Relaxed surfaces of CaMgS2 (Fd-3m)

Miller indices refer to the conventional cell with roughly a = 10.9 Å. A slab's termination, or an adsorbate's site, needn't be the most stable one. Unless it was free, the lattice is the bulk crystal's, which may come from another functional.

A (100) slab (8 Ca, 8 Mg and 16 S atoms), relaxed in r2SCAN+rVV10:
32
Lattice="7.6849 0 0 0 7.6849 0 0 0 23.3214" pbc="T T F"
S 0.133 0 7.466
S 3.71 0 7.466
Ca 5.764 1.935 7.564
S 0.126 3.842 7.589
S 3.717 3.842 7.589
Ca 5.764 5.75 7.564
Mg 1.921 1.938 7.776
Mg 1.921 5.747 7.776
Mg 3.86 3.842 10.248
Mg 7.667 3.842 10.248
Ca 3.851 0 10.263
Ca 7.677 0 10.263
S 1.921 2.036 10.286
S 5.764 2.035 10.348
S 1.921 5.649 10.286
S 5.764 5.65 10.348
S 3.957 0 13.036
S 7.57 0 13.036
S 3.957 3.842 12.973
S 7.571 3.842 12.973
Ca 1.921 1.929 13.058
Mg 5.764 1.939 13.073
Mg 5.764 5.746 13.073
Ca 1.921 5.756 13.058
Mg 3.86 0 15.546
Mg 7.668 0 15.546
S 5.764 1.795 15.733
S 5.764 5.89 15.733
Ca 3.856 3.842 15.757
Ca 7.671 3.842 15.757
S 1.921 1.788 15.855
S 1.921 5.897 15.855
